Relaxed structures: Si0.53125Ge0.46875/Si on Ge(001)

Each layer is strained to the substrate's lattice, and an alloy is one quasirandom cell.

A superlattice of the two layers (Ge21Si75), relaxed in r2SCAN:
96
Lattice="7.9903 0 0 0 7.9903 0 0 0 32.0907" pbc="T T T"
Ge 0.025 0.005 0.683
Ge 0.025 3.989 0.681
Si 3.97 4 0.675
Si 3.971 7.985 0.689
Si 2.03 3.995 2.04
Ge 5.959 3.994 2.055
Si 2.023 7.989 2.05
Ge 5.966 7.989 2.067
Si 2.035 2.002 3.357
Si 5.958 2.002 3.419
Si 1.987 5.987 3.357
Si 6.005 5.987 3.419
Ge 0.017 2.025 4.713
Si 3.979 1.999 4.739
Si 0.017 5.965 4.704
Ge 3.979 5.992 4.748
Si 3.964 0.031 6.082
Si 0.031 4.026 6.078
Si 3.965 3.965 6.081
Ge 0.031 7.958 6.08
Si 2.027 0.001 7.437
Ge 5.961 0.002 7.441
Si 2.002 3.996 7.414
Ge 5.989 3.996 7.417
Ge 1.977 2.003 8.789
Ge 2.042 5.989 8.789
Ge 6.012 2.004 8.852
Ge 5.948 5.988 8.852
Si 0.018 1.999 10.186
Ge 3.975 2.005 10.238
Ge 0.018 5.993 10.184
Si 3.975 5.987 10.238
Ge 0.034 0.032 11.569
Ge 0.034 3.965 11.57
Si 3.961 4.025 11.581
Si 3.962 7.961 11.57
Si 2.025 0 12.942
Ge 5.964 0 12.933
Si 2.023 3.996 12.947
Ge 5.966 3.996 12.937
Si 2.039 1.997 14.258
Si 5.955 1.997 14.294
Si 1.977 5.994 14.258
Si 6.016 5.994 14.293
Ge 0.008 1.997 15.601
Si 3.99 1.997 15.63
Si 0.008 5.994 15.611
Ge 3.99 5.993 15.62
Si 3.991 0.023 16.965
Si 0.005 4.018 16.951
Si 3.991 3.972 16.964
Si 0.005 7.967 16.952
Si 1.995 0 18.276
Si 5.996 0 18.267
Si 1.996 3.995 18.275
Si 5.996 3.995 18.267
Si 1.991 1.998 19.591
Si 6 1.998 19.585
Si 2.001 5.993 19.591
Si 5.991 5.992 19.585
Si -0.001 1.997 20.91
Si 3.996 1.998 20.899
Si -0.001 5.993 20.902
Si 3.997 5.993 20.907
Si 3.996 0.001 22.221
Si 0 3.996 22.222
Si 3.996 3.994 22.221
Si 0 7.989 22.222
Si 1.997 0 23.538
Si 5.993 0 23.538
Si 1.997 3.995 23.538
Si 5.993 3.995 23.537
Si 1.996 1.998 24.856
Si 5.994 1.998 24.854
Si 1.997 5.992 24.856
Si 5.993 5.992 24.853
Si 3.997 1.997 26.168
Si 7.989 1.998 26.174
Si 3.997 5.992 26.168
Si 7.988 5.992 26.174
Si 7.988 0 27.492
Si 3.997 3.995 27.483
Si 7.988 3.994 27.494
Si 3.997 7.989 27.482
Si 2.002 -0.001 28.797
Si 5.987 -0.001 28.809
Si 2.003 3.995 28.8
Si 5.987 3.995 28.811
Si 2.006 1.996 30.113
Si 5.982 1.996 30.129
Si 2.002 5.994 30.114
Si 5.986 5.994 30.129
Si 0.006 1.996 31.409
Si 0.006 5.993 31.419
Si 3.987 1.994 31.46
Si 3.987 5.995 31.451
